Relaxed crystal structures

Ta5Mo3 (P4/mmm), relaxed in r2SCAN:
{"group": "P4/mmm", "cell": {"a": 3.229, "c": 13.008}, "sites": [["Ta", "1a", 0, 0, 0], ["Ta", "2g", 0, 0, 0.243], ["Ta", "2h", 0.5, 0.5, 0.3797], ["Mo", "1b", 0, 0, 0.5], ["Mo", "2h", 0.5, 0.5, 0.1247]]}

Ta2Mo (P4/nmm), relaxed in r2SCAN:
{"group": "P4/nmm", "origin": 2, "cell": {"a": 3.221, "c": 9.904}, "sites": [["Mo", "2c", 0.25, 0.25, 0.0772], ["Ta", "2c", 0.25, 0.25, 0.7588], ["Ta", "2c", 0.25, 0.25, 0.414]]}

Ta4Mo3 (C2/m), relaxed in r2SCAN:
{"group": "C2/m", "cell": {"a": 10.329, "b": 3.219, "c": 7.153, "beta": 97.63}, "sites": [["Ta", "4i", 0.2945, 0, 0.8563], ["Ta", "4i", 0.4317, 0, 0.2879], ["Mo", "2a", 0, 0, 0], ["Mo", "4i", 0.1473, 0, 0.4338]]}

Ta3Mo (Cmmm), relaxed in r2SCAN:
{"group": "Cmmm", "cell": {"a": 3.239, "b": 4.729, "c": 9.064}, "sites": [["Mo", "2a", 0, 0, 0], ["Ta", "2d", 0, 0, 0.5], ["Ta", "4l", 0, 0.5, 0.24]]}
